Relaxed point defects in CdSbP (C2)

Each is one defect in a periodic cell, named by the atoms that it adds and removes. Nearby atoms may have rearranged, and its site needn't be the most stable one. Unless it was free, the lattice is the bulk crystal's, which may come from another functional.

Sn in place of one Sb atom (Cd32P32Sb31Sn, charge -1), relaxed in r2SCAN+rVV10:
96
Lattice="9.271 0 -11.5999 -9.498 -11.4946 0.0599 -9.498 11.4946 0.0599" pbc="T T T"
Cd -2.594 -5.727 -11.515
Cd -0.238 -0.007 -11.53
P 0.313 -7.373 -10.58
P -2.082 -1.627 -10.574
P 2.687 -1.627 -10.597
P -4.432 4.12 -10.561
P 0.309 4.112 -10.583
P 5.062 4.119 -10.613
P -2.068 9.865 -10.571
P -6.818 -1.626 -10.543
Sb -5.608 -3.848 -10.258
Sb -0.844 -3.839 -10.258
Sb 3.9 -3.85 -10.306
Sb -3.223 1.897 -10.269
Sb 1.526 1.893 -10.292
Sb 6.281 1.903 -10.315
Sb -0.855 7.644 -10.282
Sb -7.977 1.898 -10.236
Cd 1.005 -2.143 -8.66
Cd 3.395 3.513 -8.681
Cd -1.356 -7.936 -8.642
Cd -3.699 -2.36 -8.604
Cd -8.474 -2.25 -8.604
Cd -6.093 3.505 -8.632
Cd -1.352 3.493 -8.649
Cd -3.738 9.262 -8.642
Sn -1.85 -3.878 -7.084
Sb -4.242 -9.599 -7.016
Sb -6.615 -3.847 -6.995
Sb -8.991 1.89 -6.993
Sb -4.237 1.893 -7.019
Sb 0.52 1.895 -7.043
Sb -1.869 7.642 -7.039
Sb -6.632 7.66 -7.013
P 1.728 4.118 -6.752
P -3.029 -7.386 -6.712
P -10.149 -1.637 -6.68
P -5.401 -1.624 -6.713
P -0.64 -1.619 -6.734
P -7.749 4.091 -6.7
P -3.025 4.113 -6.727
P -5.395 9.866 -6.708
Cd -0.12 -5.735 -5.957
Cd -2.479 -0.016 -5.796
Cd 2.269 0.001 -5.752
Cd -4.876 5.759 -5.774
Cd -9.606 -5.739 -5.711
Cd -4.841 -5.721 -5.713
Cd -11.987 0 -5.695
Cd -7.234 -0.006 -5.737
P -6.694 -7.366 -4.765
P -9.076 -1.634 -4.753
P -4.326 -1.63 -4.783
P 0.442 -1.621 -4.812
P -6.691 4.107 -4.768
P -1.951 4.121 -4.8
P -4.32 9.858 -4.783
P -11.426 4.128 -4.738
Sb -5.477 -9.585 -4.47
Sb -3.087 -3.84 -4.508
Sb -5.476 1.887 -4.474
Sb -0.743 1.897 -4.509
Sb -7.882 7.622 -4.469
Sb -3.11 7.634 -4.496
Sb -7.856 -3.852 -4.45
Sb -10.234 1.898 -4.449
Cd -5.991 -2.193 -2.857
Cd -1.249 -2.229 -2.901
Cd -3.62 3.509 -2.873
Cd -6.018 9.214 -2.882
Cd -8.374 -7.982 -2.847
Cd -10.743 -2.235 -2.831
Cd -13.105 3.545 -2.821
Cd -8.369 3.524 -2.847
Sb -4.141 -3.847 -1.267
Sb -1.756 1.905 -1.262
Sb -13.626 -3.848 -1.197
Sb -8.881 -3.844 -1.217
Sb -16.003 1.904 -1.176
Sb -11.253 1.895 -1.212
Sb -6.505 1.897 -1.237
Sb -8.886 7.647 -1.228
P -2.914 -1.634 -0.958
P -10.034 -7.375 -0.906
P -12.41 -1.629 -0.91
P -7.663 -1.629 -0.922
P -14.784 4.119 -0.885
P -10.035 4.109 -0.911
P -5.286 4.113 -0.94
P -7.664 9.863 -0.93
Cd -7.127 -5.732 0.037
Cd -4.747 0.006 0.024
Cd -0.005 0.001 -0.019
Cd -11.878 5.76 0.045
Cd -7.13 5.752 0.036
Cd -14.247 -0.001 0.083

Sn in place of one Sb atom (Cd32P32Sb31Sn, atomic moments summing to 0.5 μB), relaxed in r2SCAN+rVV10:
96
Lattice="9.271 0 -11.5999 -9.498 -11.4946 0.0599 -9.498 11.4946 0.0599" pbc="T T T"
Cd 2.143 -5.748 -11.553
Cd -0.255 0.003 -11.505
Cd -2.599 5.749 -11.513
P 0.309 -7.371 -10.575
P 2.709 -1.639 -10.605
P 0.306 4.109 -10.575
P 5.056 4.12 -10.607
P -2.07 9.865 -10.579
P -6.823 -1.624 -10.53
P -2.107 -1.611 -10.548
P -4.442 4.122 -10.546
Sb 3.902 -3.862 -10.309
Sb -3.23 1.899 -10.258
Sb 1.525 1.89 -10.284
Sb 6.274 1.902 -10.311
Sb -0.853 7.649 -10.278
Sb -5.621 -3.849 -10.243
Sb -0.903 -3.835 -10.207
Sb -7.979 1.9 -10.227
Cd 1.025 -2.165 -8.652
Cd 3.391 3.515 -8.675
Cd -1.358 -7.956 -8.644
Cd -3.745 -2.319 -8.59
Cd -8.488 -2.223 -8.598
Cd -6.11 3.513 -8.617
Cd -1.356 3.498 -8.64
Cd -3.729 9.271 -8.642
Sn -1.819 -3.875 -7.139
Sb -4.242 -9.595 -7.01
Sb -6.64 -3.847 -6.981
Sb -9.001 1.894 -6.985
Sb -4.249 1.892 -7.013
Sb 0.519 1.898 -7.036
Sb -1.875 7.646 -7.029
Sb -6.607 7.654 -7.022
P -3.021 -7.382 -6.708
P -10.154 -1.637 -6.662
P -5.432 -1.629 -6.684
P -0.639 -1.606 -6.735
P -7.771 4.104 -6.688
P -3.031 4.109 -6.719
P 1.727 4.122 -6.745
P -5.388 9.869 -6.71
Cd -0.135 -5.728 -5.885
Cd -4.846 -5.73 -5.774
Cd -2.481 -0.002 -5.789
Cd 2.28 0.012 -5.76
Cd -0.125 5.743 -5.781
Cd -11.99 0.005 -5.686
Cd -7.255 0.005 -5.708
Cd -4.87 5.751 -5.748
P -6.688 -7.359 -4.762
P -4.334 -1.623 -4.772
P 0.46 -1.622 -4.825
P -6.704 4.12 -4.761
P -1.957 4.117 -4.792
P -4.323 9.861 -4.778
P -9.09 -1.637 -4.729
P -11.439 4.134 -4.726
Sb -5.479 -9.582 -4.465
Sb -5.492 1.898 -4.467
Sb -0.742 1.897 -4.499
Sb -7.871 7.624 -4.475
Sb -3.115 7.638 -4.485
Sb -7.885 -3.864 -4.429
Sb -3.131 -3.844 -4.438
Sb -10.241 1.905 -4.439
Cd -1.204 -2.188 -2.896
Cd -3.626 3.514 -2.864
Cd -6.021 9.235 -2.873
Cd -8.372 -7.981 -2.845
Cd -10.765 -2.223 -2.813
Cd -6.023 -2.222 -2.85
Cd -13.114 3.525 -2.809
Cd -8.377 3.532 -2.839
Sb -4.104 -3.854 -1.302
Sb -1.756 1.911 -1.257
Sb -13.644 -3.844 -1.185
Sb -8.896 -3.849 -1.186
Sb -16.007 1.908 -1.172
Sb -11.258 1.894 -1.202
Sb -6.513 1.893 -1.234
Sb -8.881 7.646 -1.222
P -2.899 -1.629 -0.977
P -10.033 -7.369 -0.903
P -12.425 -1.629 -0.89
P -7.685 -1.635 -0.895
P -14.785 4.123 -0.873
P -10.04 4.109 -0.901
P -5.293 4.11 -0.932
P -7.666 9.864 -0.92
Cd -4.737 0.011 0.003
Cd -0.003 0.01 -0.014
Cd -7.135 5.747 0.046
Cd -11.882 -5.736 0.061
Cd -14.259 0.008 0.089
